Relaxed structures from a DFT study of In on Si's site next to interstitial F in Si (Fd-3m)

They can include metastable forms and reference structures, such as a clean host or a free molecule. Learned potentials proposed many of the starting structures, and made any amorphous part.

A periodic cell (FInSi255), relaxed in HSE06:
257
Lattice="-10.8781 10.8781 10.8781 10.8781 -10.8781 10.8781 10.8781 10.8781 -10.8781" pbc="T T T"
Si 5.439 5.439 -5.441
Si 8.148 8.173 -5.437
Si 9.521 4.081 -4.082
Si 14.96 4.077 -4.075
Si 6.798 6.801 -4.078
Si 12.243 6.777 -4.065
Si 4.076 9.517 -4.077
Si 6.774 12.25 -4.066
Si 9.375 9.539 -3.948
Si 5.442 2.724 -2.726
Si 10.879 2.722 -2.718
Si 16.317 2.716 -2.716
Si 8.162 5.442 -2.722
Si 13.589 5.424 -2.699
Si 5.433 8.159 -2.716
Si 10.876 8.177 -2.723
Si 5.422 13.61 -2.711
Si 8.059 10.911 -2.619
Si 9.52 1.362 -1.362
Si 14.959 1.357 -1.357
Si 6.801 4.082 -1.362
Si 4.075 6.8 -1.359
Si 9.524 6.802 -1.365
Si 4.073 12.233 -1.357
Si 12.242 4.064 -1.344
Si 6.743 9.511 -1.301
Si 10.879 0.002 0
Si 8.161 2.724 0
Si 13.6 2.709 0.01
Si 2.719 2.754 -0.035
Si 0.003 5.437 -0.001
Si 5.44 5.442 -0.001
Si 10.881 5.44 -0.002
Si 2.715 8.159 0.001
Si 8.159 8.156 0.004
Si 5.404 10.88 0.036
Si 2.716 13.59 -0.004
Si 1.365 1.4 1.308
Si 1.342 17.591 1.276
Si 9.519 -1.355 1.359
Si 14.957 -1.357 1.359
Si 6.8 1.366 1.358
Si 12.237 1.356 1.365
Si 17.681 1.357 1.36
Si -1.357 4.075 1.36
Si 4.08 4.083 1.357
Si 9.521 4.084 1.358
Si 14.959 4.078 1.36
Si 1.357 6.799 1.359
Si 6.8 6.799 1.362
Si 12.238 6.799 1.358
Si -1.356 9.519 1.365
Si 4.057 9.515 1.381
Si 9.517 9.517 1.363
Si 1.355 12.237 1.359
Si 6.791 12.234 1.372
Si 4.08 14.948 1.356
Si 2.894 0.157 2.537
Si -0.158 18.862 2.538
Si 10.875 -2.708 2.73
Si 8.158 0.003 2.717
Si 13.597 0 2.721
Si 19.033 -0.014 2.721
Si 0.014 2.723 2.721
Si 5.459 2.75 2.726
Si 10.877 2.721 2.718
Si 16.319 2.718 2.719
Si -2.718 5.437 2.719
Si 2.721 5.444 2.716
Si 13.598 5.439 2.718
Si 8.171 5.451 2.72
Si 0 8.159 2.721
Si 5.438 8.159 2.722
Si 10.883 8.16 2.719
Si 2.708 10.881 2.73
Si 8.159 10.874 2.724
Si -0.003 13.598 2.716
Si 5.439 13.592 2.726
Si 2.724 16.306 2.714
In 1.826 -1.827 3.577
Si 9.519 -4.076 4.084
Si 14.957 -4.079 4.08
Si 6.803 -1.362 4.076
Si 12.238 -1.355 4.08
Si 17.663 -1.358 4.081
Si -1.404 1.404 4.072
Si 4.111 1.396 4.084
Si 9.517 1.361 4.077
Si 14.955 1.363 4.078
Si 1.357 4.093 4.081
Si 6.818 4.099 4.078
Si 12.236 4.08 4.077
Si -1.363 6.801 4.078
Si 4.079 6.799 4.08
Si 9.525 6.806 4.08
Si 1.356 9.518 4.08
Si 6.798 9.517 4.082
Si -1.361 12.239 4.077
Si 4.076 12.237 4.084
Si 1.362 14.953 4.076
Si -1.396 17.644 4.084
F 0.787 -0.78 5.163
Si 10.879 -5.438 5.439
Si 8.158 -2.72 5.443
Si 13.597 -2.715 5.434
Si 5.441 -0.005 5.434
Si 10.874 -0.005 5.433
Si 16.309 0.004 5.443
Si 2.705 2.73 5.441
Si 8.157 2.719 5.436
Si 13.595 2.72 5.436
Si -0.004 5.447 5.443
Si 5.439 5.439 5.437
Si 10.877 5.439 5.437
Si -2.72 8.162 5.436
Si 2.715 8.159 5.434
Si 8.158 8.158 5.439
Si -5.439 10.879 5.437
Si 0.005 10.882 5.432
Si 5.438 10.877 5.439
Si -2.719 13.599 5.436
Si 2.72 13.598 5.443
Si 0.005 16.315 5.434
Si 2.923 -2.924 5.539
Si -2.751 2.751 5.457
Si -0.287 0.288 5.792
Si 14.958 -6.795 6.796
Si 6.801 -4.082 6.803
Si 12.236 -4.069 6.79
Si 4.101 -1.364 6.813
Si 9.516 -1.359 6.8
Si 12.238 1.345 6.783
Si 6.797 1.357 6.796
Si -1.372 4.104 6.812
Si 4.077 4.08 6.8
Si 9.517 4.076 6.794
Si 14.95 4.085 6.796
Si -4.086 6.806 6.796
Si 1.361 6.802 6.801
Si 6.795 6.798 6.796
Si 12.235 6.799 6.797
Si -6.799 9.521 6.797
Si -1.345 9.518 6.783
Si 4.069 9.52 6.79
Si 9.518 9.517 6.799
Si -4.076 12.239 6.794
Si 1.359 12.24 6.8
Si 6.801 12.235 6.798
Si 1.338 1.504 6.932
Si 13.598 -5.423 8.142
Si 10.874 2.693 8.131
Si 5.423 8.159 8.142
Si -2.693 10.882 8.131
Si 10.88 -8.157 8.156
Si 8.162 -5.439 8.162
Si 5.453 -2.711 8.179
Si 10.877 -2.719 8.159
Si 2.701 0.002 8.155
Si 8.156 -0.001 8.16
Si 13.594 -0.003 8.157
Si 5.436 2.716 8.156
Si 2.719 5.445 8.162
Si 8.154 5.436 8.152
Si 13.594 5.439 8.154
Si -2.732 5.456 8.167
Si -5.439 8.163 8.154
Si 0.003 8.162 8.157
Si 10.876 8.155 8.157
Si -8.156 10.881 8.157
Si 2.719 10.879 8.159
Si 8.157 10.876 8.156
Si -0.033 2.82 8.261
Si 6.8 -6.8 9.519
Si 12.24 -6.776 9.493
Si 4.078 -4.078 9.518
Si 9.521 -4.081 9.521
Si 1.353 -1.353 9.526
Si 6.814 -1.364 9.534
Si 12.235 -1.36 9.519
Si 4.076 1.355 9.513
Si 9.516 1.358 9.516
Si 12.241 4.035 9.474
Si -4.085 4.085 9.523
Si 6.796 4.077 9.516
Si -6.799 6.799 9.515
Si -1.355 6.805 9.521
Si 4.079 6.803 9.519
Si 9.514 6.793 9.511
Si -4.035 9.515 9.474
Si 1.36 9.521 9.519
Si 6.776 9.516 9.493
Si -6.793 12.242 9.511
Si -1.378 1.378 9.555
Si 1.367 4.136 9.578
Si 10.874 5.371 10.811
Si 8.124 8.159 10.843
Si -5.371 10.882 10.811
Si 8.162 -8.162 10.878
Si 5.439 -5.439 10.878
Si 2.719 -2.719 10.877
Si 8.169 -2.722 10.888
Si -0.005 0.005 10.888
Si 5.438 -0.003 10.876
Si 10.876 -0.001 10.878
Si -2.734 2.734 10.904
Si 2.722 2.719 10.882
Si 8.154 2.717 10.878
Si -5.442 5.442 10.881
Si 5.436 5.438 10.877
Si -0.002 5.474 10.914
Si -8.158 8.158 10.874
Si -2.712 8.162 10.874
Si 2.719 8.163 10.879
Si 5.441 10.875 10.877
Si 6.8 -4.081 12.238
Si 4.079 -1.36 12.236
Si 1.361 1.361 12.242
Si 6.794 1.357 12.236
Si 4.079 4.078 12.24
Si 9.513 4.078 12.236
Si -4.07 6.798 12.234
Si 6.795 6.798 12.235
Si -6.713 9.536 12.153
Si 9.478 9.514 12.186
Si -1.356 4.087 12.25
Si 1.363 6.821 12.26
Si 5.439 -2.72 13.596
Si 2.718 -0.005 13.598
Si 8.157 0.001 13.596
Si 0.004 2.719 13.602
Si 5.427 2.707 13.598
Si -2.714 5.439 13.604
Si 2.719 5.44 13.6
Si 8.128 5.418 13.604
Si -5.428 8.153 13.592
Si 5.434 8.157 13.594
Si 6.783 -6.783 14.957
Si 4.076 -4.076 14.954
Si 1.367 -1.368 14.957
Si 6.798 -1.358 14.955
Si -1.336 1.336 14.957
Si 4.072 1.353 14.958
Si -4.023 4.023 14.954
Si 1.361 4.08 14.96
Si 6.779 4.06 14.956
Si -6.683 6.683 14.961
Si 5.43 -5.43 16.317
Si 2.722 -2.722 16.318
Si 0.015 -0.015 16.319
Si -2.683 2.683 16.32
Si 2.72 2.72 16.317
Si -5.354 5.354 16.322
Si 1.361 1.36 17.677
Si -1.357 4.078 17.676
Si 1.362 -1.362 20.39
Si -1.358 1.358 20.393
Si 0.003 -0.003 21.748

A periodic cell (FInSi255), relaxed in DD-r2SCAN (8.5% exact exchange):
257
Lattice="-10.8755 10.8755 10.8755 10.8755 -10.8755 10.8755 10.8755 10.8755 -10.8755" pbc="T T T"
F 11.674 10.073 -5.678
Si 8.145 8.172 -5.435
Si 9.518 4.08 -4.082
Si 14.956 4.075 -4.074
Si 6.795 6.799 -4.077
Si 12.24 6.777 -4.067
Si 6.772 12.246 -4.066
Si 9.37 9.538 -3.946
Si 10.876 2.721 -2.717
Si 16.313 2.715 -2.716
Si 8.16 5.441 -2.722
Si 13.585 5.424 -2.699
Si 5.431 8.157 -2.715
Si 10.873 8.176 -2.725
Si 5.421 13.606 -2.711
Si 8.055 10.908 -2.617
Si 9.517 1.362 -1.361
Si 14.955 1.356 -1.356
Si 6.799 4.081 -1.362
Si 4.073 6.798 -1.359
Si 9.521 6.801 -1.366
Si 4.071 12.229 -1.357
Si 12.238 4.063 -1.345
Si 6.74 9.508 -1.3
Si 10.876 0.002 -0.001
Si 8.159 2.723 -0.001
Si 13.596 2.709 0.01
Si 2.719 2.753 -0.036
Si 0.003 5.436 -0.001
Si 5.439 5.441 -0.002
Si 10.878 5.439 -0.002
Si 2.714 8.157 0.002
Si 8.157 8.154 0.004
Si 5.402 10.877 0.036
Si 2.715 13.587 -0.005
Si 1.364 1.4 1.307
Si 1.341 17.591 1.28
Si 9.516 -1.355 1.359
Si 14.953 -1.357 1.359
Si 6.798 1.365 1.358
Si 12.234 1.356 1.364
Si 17.676 1.356 1.36
Si -1.357 4.074 1.36
Si 4.079 4.083 1.356
Si 9.518 4.083 1.358
Si 14.956 4.077 1.36
Si 1.356 6.798 1.359
Si 6.798 6.797 1.362
Si 12.235 6.797 1.358
Si -1.357 9.516 1.364
Si 4.055 9.513 1.381
Si 9.514 9.514 1.363
Si 1.355 12.234 1.359
Si 6.789 12.231 1.372
Si 4.079 14.944 1.355
Si 2.886 0.158 2.543
Si -0.158 18.865 2.543
Si 10.872 -2.707 2.729
Si 8.156 0.003 2.716
Si 13.594 0 2.72
Si 19.028 -0.015 2.719
Si 0.015 2.722 2.719
Si 5.458 2.749 2.726
Si 10.874 2.72 2.717
Si 16.315 2.717 2.719
Si -2.718 5.436 2.719
Si 2.72 5.443 2.715
Si 8.169 5.45 2.719
Si 13.594 5.437 2.717
Si -0.001 8.157 2.72
Si 5.436 8.157 2.721
Si 10.88 8.158 2.719
Si 2.706 10.878 2.729
Si 8.157 10.871 2.723
Si -0.003 13.595 2.716
Si 5.437 13.589 2.726
Si 2.724 16.301 2.712
In 1.816 -1.816 3.587
Si 9.516 -4.075 4.083
Si 14.953 -4.078 4.079
Si 6.801 -1.362 4.075
Si 12.235 -1.355 4.079
Si 17.658 -1.357 4.08
Si -1.394 1.394 4.069
Si 4.109 1.396 4.084
Si 9.514 1.36 4.076
Si 14.951 1.362 4.077
Si 1.357 4.092 4.08
Si 6.815 4.098 4.077
Si 12.233 4.079 4.076
Si -1.363 6.799 4.077
Si 4.078 6.797 4.079
Si 9.522 6.804 4.079
Si 1.354 9.516 4.079
Si 6.796 9.515 4.081
Si -1.361 12.236 4.076
Si 4.074 12.234 4.083
Si 1.361 14.949 4.075
Si -1.396 17.641 4.084
Si 10.876 -5.437 5.438
Si 16.312 -5.437 5.436
Si 8.155 -2.72 5.442
Si 13.594 -2.715 5.432
Si 5.439 -0.005 5.432
Si 10.872 -0.005 5.432
Si 16.305 0.004 5.441
Si 2.703 2.73 5.44
Si 8.155 2.719 5.435
Si 13.591 2.72 5.435
Si -0.004 5.446 5.442
Si 5.437 5.438 5.436
Si 10.875 5.437 5.436
Si -2.72 8.159 5.435
Si 2.714 8.157 5.433
Si 8.156 8.156 5.438
Si -5.438 10.876 5.436
Si 0.004 10.879 5.432
Si 5.436 10.875 5.438
Si -2.719 13.596 5.435
Si 2.719 13.595 5.442
Si 0.004 16.312 5.432
Si 2.923 -2.924 5.533
Si -2.744 2.743 5.454
Si -0.281 0.28 5.79
Si 14.954 -6.794 6.794
Si 6.8 -4.081 6.802
Si 12.233 -4.068 6.788
Si 4.098 -1.365 6.809
Si 9.514 -1.359 6.798
Si 14.95 -1.361 6.799
Si 12.234 1.346 6.782
Si 6.795 1.357 6.794
Si -1.371 4.103 6.81
Si 4.076 4.08 6.799
Si 9.514 4.074 6.792
Si 14.946 4.084 6.794
Si -4.085 6.804 6.794
Si 1.36 6.8 6.799
Si 6.793 6.797 6.794
Si 12.232 6.797 6.795
Si -1.347 9.516 6.782
Si 4.068 9.517 6.789
Si 9.516 9.514 6.797
Si -4.075 12.236 6.792
Si 1.358 12.237 6.798
Si 6.799 12.232 6.796
Si 1.337 1.504 6.929
Si 13.594 -5.422 8.141
Si 10.871 2.694 8.131
Si 8.152 5.434 8.15
Si 5.422 8.157 8.141
Si -2.694 10.879 8.131
Si -5.434 13.599 8.15
Si 10.877 -8.155 8.154
Si 8.16 -5.438 8.16
Si 5.451 -2.71 8.176
Si 10.874 -2.719 8.156
Si 2.699 0.002 8.151
Si 8.154 -0.001 8.158
Si 13.59 -0.003 8.155
Si 5.434 2.715 8.154
Si 2.718 5.444 8.161
Si 13.59 5.438 8.153
Si -2.732 5.454 8.164
Si -5.439 8.16 8.153
Si 0.002 8.16 8.155
Si 10.873 8.153 8.154
Si -8.154 10.878 8.154
Si 2.718 10.877 8.156
Si 8.154 10.873 8.154
Si -0.033 2.819 8.258
Si 6.798 -6.799 9.517
Si 12.236 -6.775 9.49
Si 4.077 -4.077 9.515
Si 9.519 -4.08 9.519
Si 1.352 -1.352 9.522
Si 6.812 -1.363 9.531
Si 12.231 -1.36 9.516
Si 4.074 1.353 9.51
Si 9.513 1.357 9.514
Si 12.237 4.037 9.474
Si -4.084 4.083 9.521
Si 6.793 4.076 9.514
Si -6.798 6.797 9.513
Si -1.355 6.803 9.519
Si 4.077 6.801 9.517
Si 9.511 6.79 9.508
Si -4.037 9.514 9.474
Si 1.359 9.519 9.516
Si 6.774 9.514 9.491
Si -6.791 12.239 9.508
Si -1.379 1.378 9.553
Si 1.367 4.134 9.575
Si 10.871 5.374 10.812
Si 8.122 8.156 10.84
Si -5.374 10.879 10.812
Si 8.159 -8.16 10.875
Si 5.437 -5.438 10.875
Si 2.717 -2.718 10.874
Si 8.166 -2.721 10.885
Si -0.006 0.005 10.885
Si 5.436 -0.003 10.873
Si 10.873 -0.001 10.875
Si -2.734 2.734 10.902
Si 2.721 2.718 10.879
Si 8.152 2.716 10.875
Si -5.441 5.441 10.878
Si 5.434 5.436 10.874
Si -0.002 5.472 10.911
Si -8.157 8.156 10.871
Si -2.712 8.16 10.871
Si 2.718 8.161 10.877
Si 5.439 10.872 10.874
Si 6.798 -4.081 12.235
Si 4.078 -1.36 12.233
Si 1.361 1.361 12.238
Si 6.792 1.357 12.233
Si -1.356 4.086 12.248
Si 4.078 4.077 12.237
Si 9.51 4.077 12.234
Si -4.069 6.796 12.23
Si 6.792 6.796 12.232
Si -6.717 9.534 12.156
Si 9.475 9.511 12.182
Si 1.362 6.819 12.256
Si 5.438 -2.72 13.593
Si 2.717 -0.005 13.594
Si 8.155 0.001 13.593
Si 0.004 2.718 13.598
Si 5.425 2.706 13.595
Si -2.714 5.438 13.601
Si 2.718 5.438 13.596
Si 8.126 5.418 13.601
Si -5.426 8.151 13.588
Si 5.432 8.155 13.591
Si 6.785 -6.785 14.954
Si 4.076 -4.077 14.951
Si 1.367 -1.368 14.953
Si 6.796 -1.358 14.951
Si -1.336 1.336 14.953
Si 4.071 1.353 14.954
Si -4.023 4.023 14.951
Si 1.36 4.079 14.956
Si 6.777 4.06 14.952
Si -6.681 6.68 14.955
Si 5.431 -5.431 16.313
Si 2.722 -2.723 16.314
Si 0.014 -0.015 16.315
Si -2.683 2.683 16.316
Si 2.719 2.719 16.313
Si -5.354 5.353 16.318
Si 4.078 -1.358 17.671
Si 1.361 1.359 17.672
Si -1.357 4.076 17.672
Si 1.361 -1.362 20.385
Si -1.359 1.358 20.388
Si 0.003 -0.003 21.742

A periodic cell (FInSi255), relaxed in r2SCAN:
257
Lattice="-10.8885 10.8885 10.8885 10.8885 -10.8885 10.8885 10.8885 10.8885 -10.8885" pbc="T T T"
Si 8.154 8.181 -5.442
Si 9.53 4.085 -4.087
Si 14.974 4.08 -4.079
Si 6.803 6.807 -4.082
Si 12.255 6.786 -4.072
Si 6.781 12.261 -4.071
Si 9.381 9.55 -3.951
Si 10.889 2.724 -2.721
Si 16.333 2.718 -2.719
Si 8.169 5.447 -2.725
Si 13.601 5.431 -2.703
Si 5.437 8.166 -2.718
Si 10.886 8.186 -2.728
Si 5.427 13.623 -2.715
Si 8.065 10.921 -2.62
Si 9.529 1.363 -1.363
Si 14.973 1.358 -1.358
Si 6.807 4.086 -1.363
Si 4.078 6.806 -1.361
Si 9.533 6.809 -1.368
Si 4.077 12.244 -1.359
Si 12.253 4.068 -1.346
Si 6.749 9.52 -1.301
Si 10.889 0.002 -0.001
Si 8.168 2.727 0
Si 13.613 2.712 0.01
Si 2.722 2.757 -0.036
Si 0.003 5.442 -0.001
Si 5.445 5.448 -0.002
Si 10.891 5.445 -0.002
Si 2.717 8.167 0.001
Si 8.167 8.164 0.004
Si 5.409 10.89 0.036
Si 2.718 13.603 -0.005
Si 1.366 1.402 1.308
Si 1.343 17.613 1.283
Si 9.528 -1.357 1.361
Si 14.971 -1.358 1.361
Si 6.806 1.367 1.36
Si 12.249 1.358 1.366
Si 17.697 1.358 1.361
Si -1.359 4.079 1.361
Si 4.083 4.087 1.358
Si 9.529 4.088 1.359
Si 14.973 4.082 1.362
Si 1.358 6.806 1.361
Si 6.806 6.805 1.363
Si 12.25 6.805 1.359
Si -1.358 9.528 1.366
Si 4.06 9.524 1.383
Si 9.526 9.525 1.365
Si 1.356 12.249 1.36
Si 6.797 12.245 1.374
Si 4.084 14.962 1.356
Si 2.889 0.159 2.546
Si -0.16 18.887 2.546
Si 10.885 -2.71 2.733
Si 8.165 0.003 2.719
Si 13.61 0 2.724
Si 19.051 -0.015 2.722
Si 0.015 2.726 2.722
Si 10.887 2.723 2.721
Si 16.334 2.72 2.722
Si 5.464 2.753 2.729
Si -2.721 5.442 2.722
Si 2.723 5.449 2.718
Si 13.611 5.444 2.72
Si 8.178 5.456 2.722
Si -0.001 8.167 2.724
Si 5.443 8.166 2.724
Si 10.893 8.167 2.722
Si 2.709 10.891 2.733
Si 8.167 10.884 2.726
Si -0.003 13.611 2.719
Si 5.443 13.605 2.729
Si 2.727 16.32 2.715
In 1.819 -1.82 3.59
Si 9.527 -4.08 4.088
Si 14.971 -4.083 4.084
Si 6.809 -1.364 4.08
Si 12.249 -1.356 4.084
Si 17.679 -1.359 4.084
Si -1.394 1.393 4.074
Si 4.114 1.398 4.089
Si 9.526 1.362 4.081
Si 14.969 1.364 4.082
Si 1.358 4.097 4.084
Si 6.824 4.103 4.082
Si 12.248 4.084 4.081
Si -1.365 6.807 4.082
Si 4.083 6.805 4.083
Si 9.534 6.812 4.084
Si 1.356 9.527 4.084
Si 6.804 9.526 4.085
Si 4.079 12.249 4.088
Si -1.362 12.251 4.081
Si 1.363 14.967 4.08
Si -1.398 17.662 4.089
F 0.81 -0.806 5.215
Si 10.889 -5.443 5.444
Si 16.332 -5.444 5.443
Si 8.165 -2.723 5.448
Si 13.61 -2.718 5.439
Si 5.445 -0.005 5.439
Si 10.885 -0.005 5.438
Si 16.324 0.004 5.448
Si 2.706 2.734 5.447
Si 8.164 2.722 5.441
Si 13.607 2.723 5.442
Si 5.443 5.445 5.443
Si 10.888 5.444 5.443
Si -0.005 5.452 5.448
Si -2.724 8.169 5.442
Si 2.717 8.167 5.439
Si 8.166 8.166 5.444
Si -5.444 10.889 5.443
Si 0.004 10.892 5.438
Si 5.442 10.888 5.444
Si -2.722 13.612 5.441
Si 2.722 13.611 5.448
Si 0.004 16.331 5.439
Si 2.928 -2.929 5.54
Si -2.745 2.745 5.46
Si -0.28 0.281 5.798
Si 14.971 -6.802 6.802
Si 6.807 -4.086 6.81
Si 12.248 -4.073 6.796
Si 4.102 -1.367 6.817
Si 9.525 -1.36 6.807
Si 14.968 -1.362 6.807
Si 12.249 1.348 6.79
Si 6.803 1.358 6.802
Si -1.373 4.107 6.818
Si 4.081 4.085 6.807
Si 9.526 4.079 6.8
Si 14.964 4.089 6.802
Si -4.09 6.813 6.802
Si 1.362 6.809 6.807
Si 6.801 6.805 6.802
Si 12.247 6.805 6.803
Si -1.348 9.528 6.79
Si 4.072 9.529 6.796
Si 9.527 9.526 6.805
Si 6.807 12.246 6.804
Si -4.08 12.251 6.8
Si 1.36 12.251 6.806
Si 1.338 1.508 6.938
Si 10.884 2.697 8.141
Si -2.698 10.892 8.141
Si 10.89 -8.165 8.164
Si 8.17 -5.445 8.169
Si 13.61 -5.429 8.15
Si 5.457 -2.713 8.186
Si 10.887 -2.722 8.166
Si 2.702 0.003 8.16
Si 8.164 -0.001 8.168
Si 13.606 -0.003 8.165
Si 5.441 2.718 8.163
Si 8.161 5.44 8.16
Si 13.606 5.445 8.162
Si -2.735 5.461 8.174
Si 2.721 5.451 8.171
Si -5.445 8.17 8.162
Si 0.002 8.17 8.165
Si 5.428 8.166 8.15
Si 10.886 8.163 8.164
Si -8.164 10.891 8.164
Si 2.721 10.89 8.166
Si 8.164 10.886 8.164
Si -5.441 13.615 8.16
Si -0.033 2.823 8.269
Si 6.806 -6.807 9.528
Si 12.251 -6.783 9.502
Si 4.081 -4.082 9.527
Si 9.53 -4.085 9.53
Si 1.353 -1.354 9.534
Si 6.82 -1.365 9.542
Si 12.246 -1.361 9.527
Si 4.079 1.355 9.521
Si 9.524 1.359 9.525
Si 12.251 4.042 9.486
Si -4.089 4.088 9.532
Si 6.802 4.081 9.525
Si -6.806 6.806 9.525
Si -1.356 6.811 9.53
Si 4.082 6.81 9.528
Si 9.523 6.798 9.519
Si -4.042 9.525 9.486
Si 1.361 9.53 9.527
Si 6.782 9.525 9.501
Si -6.799 12.254 9.519
Si -1.381 1.38 9.564
Si 1.368 4.14 9.588
Si 10.884 5.38 10.825
Si -5.381 10.892 10.825
Si 8.169 -8.17 10.888
Si 5.444 -5.444 10.888
Si 2.72 -2.721 10.887
Si 8.176 -2.725 10.898
Si -0.006 0.005 10.897
Si 5.443 -0.003 10.886
Si 10.885 -0.001 10.888
Si -2.738 2.737 10.915
Si 2.724 2.721 10.892
Si 8.161 2.72 10.888
Si -5.448 5.447 10.891
Si 5.44 5.443 10.887
Si -0.002 5.479 10.925
Si -8.167 8.166 10.884
Si -2.715 8.169 10.884
Si 2.721 8.171 10.89
Si 8.131 8.166 10.852
Si 5.445 10.885 10.887
Si 6.806 -4.086 12.25
Si 4.082 -1.362 12.248
Si 6.8 1.358 12.248
Si 9.521 4.081 12.248
Si -4.074 6.804 12.245
Si 6.8 6.804 12.246
Si -6.725 9.545 12.171
Si 9.486 9.522 12.196
Si 1.362 1.362 12.253
Si -1.358 4.091 12.262
Si 4.083 4.082 12.252
Si 1.363 6.828 12.271
Si 5.444 -2.723 13.609
Si 2.721 -0.005 13.61
Si 8.164 0.001 13.609
Si 0.004 2.721 13.615
Si 5.432 2.709 13.611
Si -2.717 5.444 13.617
Si 2.722 5.445 13.613
Si 8.135 5.424 13.618
Si -5.432 8.16 13.604
Si 5.439 8.165 13.607
Si 6.794 -6.794 14.972
Si 4.082 -4.082 14.969
Si 1.369 -1.37 14.971
Si 6.804 -1.36 14.969
Si -1.337 1.337 14.971
Si 4.075 1.354 14.972
Si -4.028 4.027 14.969
Si 1.362 4.084 14.974
Si 6.785 4.064 14.97
Si -6.688 6.687 14.972
Si 5.438 -5.439 16.333
Si 2.726 -2.726 16.333
Si 0.015 -0.015 16.335
Si -2.686 2.686 16.335
Si 2.722 2.722 16.333
Si -5.36 5.359 16.338
Si 4.083 -1.359 17.692
Si 1.362 1.361 17.693
Si -1.359 4.081 17.693
Si 1.363 -1.364 20.409
Si -1.36 1.36 20.412
Si 0.003 -0.003 21.768
